Relaxed crystal structures

SiSe2 (P42/nmc), relaxed in HSE06+D3:
{"group": "P4_2/nmc", "origin": 1, "cell": {"a": 3.529, "c": 11.215}, "sites": [["Si", "2a", 0, 0, 0], ["Se", "4d", 0, 0.5, 0.1293]]}

GeSe2 (P42/nmc), relaxed in HSE06+D3:
{"group": "P4_2/nmc", "origin": 1, "cell": {"a": 3.644, "c": 11.061}, "sites": [["Ge", "2a", 0, 0, 0], ["Se", "4d", 0, 0.5, 0.1364]]}

SiSe2 (P-4m2), relaxed in HSE06+D3:
{"group": "P-4m2", "cell": {"a": 3.518, "c": 5.699}, "sites": [["Si", "1a", 0, 0, 0], ["Se", "2g", 0, 0.5, 0.2551]]}

SiSe2 (P42/nmc), relaxed in HSE06+D3:
{"group": "P4_2/nmc", "origin": 1, "cell": {"a": 7.198, "c": 11.051}, "sites": [["Si", "8g", 0, 0.2466, 0.1113], ["Se", "4c", 0, 0, 0.2422], ["Se", "4d", 0, 0.5, 0.237], ["Se", "8f", 0.2634, 0.2634, 0]]}

SiS2 (P42/nmc), relaxed in HSE06+D3:
{"group": "P4_2/nmc", "origin": 1, "cell": {"a": 6.795, "c": 10.801}, "sites": [["Si", "8g", 0, 0.2464, 0.1074], ["S", "4c", 0, 0, 0.2311], ["S", "4d", 0, 0.5, 0.2252], ["S", "8f", 0.26, 0.26, 0]]}

SiS2 (P42/nmc), relaxed in HSE06+D3:
{"group": "P4_2/nmc", "origin": 1, "cell": {"a": 3.334, "c": 10.815}, "sites": [["Si", "2a", 0, 0, 0], ["S", "4d", 0, 0.5, 0.1236]]}

SiTe2 (P42/nmc), relaxed in HSE06+D3:
{"group": "P4_2/nmc", "origin": 1, "cell": {"a": 7.905, "c": 11.412}, "sites": [["Si", "8g", 0, 0.2469, 0.1188], ["Te", "4c", 0, 0, 0.2589], ["Te", "4d", 0, 0.5, 0.2543], ["Te", "8f", 0.2645, 0.2645, 0]]}

SiTe2 (P21/c), relaxed in HSE06+D3:
{"group": "P2_1/c", "cell": {"a": 6.479, "b": 8.859, "c": 6.496, "beta": 98.8}, "sites": [["Si", "4e", 0.1259, 0.1348, 0.1272], ["Te", "4e", 0.2581, 0.6114, 0.5037], ["Te", "4e", 0.2606, 0.1227, 0.5078]]}

SiSe2 (C2/c), relaxed in r2SCAN+D4:
{"group": "C2/c", "cell": {"a": 10.168, "b": 10.167, "c": 12.878, "beta": 101.37}, "sites": [["Si", "8f", 0.9022, 0.8101, 0.349], ["Si", "8f", 0.1471, 0.5653, 0.3494], ["Se", "8f", 0.0538, 0.6879, 0.4665], ["Se", "8f", 0.8022, 0.9372, 0.4597], ["Se", "8f", 0.2626, 0.6875, 0.2502], ["Se", "4e", 0, 0.9504, 0.25], ["Se", "4e", 0, 0.4253, 0.25]]}

SiSe2 (C2/c), relaxed in HSE06+D3:
{"group": "C2/c", "cell": {"a": 10.041, "b": 10.039, "c": 12.416, "beta": 101.57}, "sites": [["Si", "8f", 0.9029, 0.8105, 0.3523], ["Si", "8f", 0.148, 0.5655, 0.3528], ["Se", "8f", 0.0557, 0.6883, 0.4741], ["Se", "8f", 0.804, 0.9376, 0.4678], ["Se", "8f", 0.2643, 0.6876, 0.2499], ["Se", "4e", 0, 0.9525, 0.25], ["Se", "4e", 0, 0.4238, 0.25]]}

SiSe2 (P21/c), relaxed in HSE06+D3:
{"group": "P2_1/c", "cell": {"a": 6.369, "b": 7.944, "c": 6.109, "beta": 104.06}, "sites": [["Si", "4e", 0.1272, 0.1354, 0.1264], ["Se", "4e", 0.2371, 0.6141, 0.5087], ["Se", "4e", 0.2635, 0.1283, 0.5062]]}
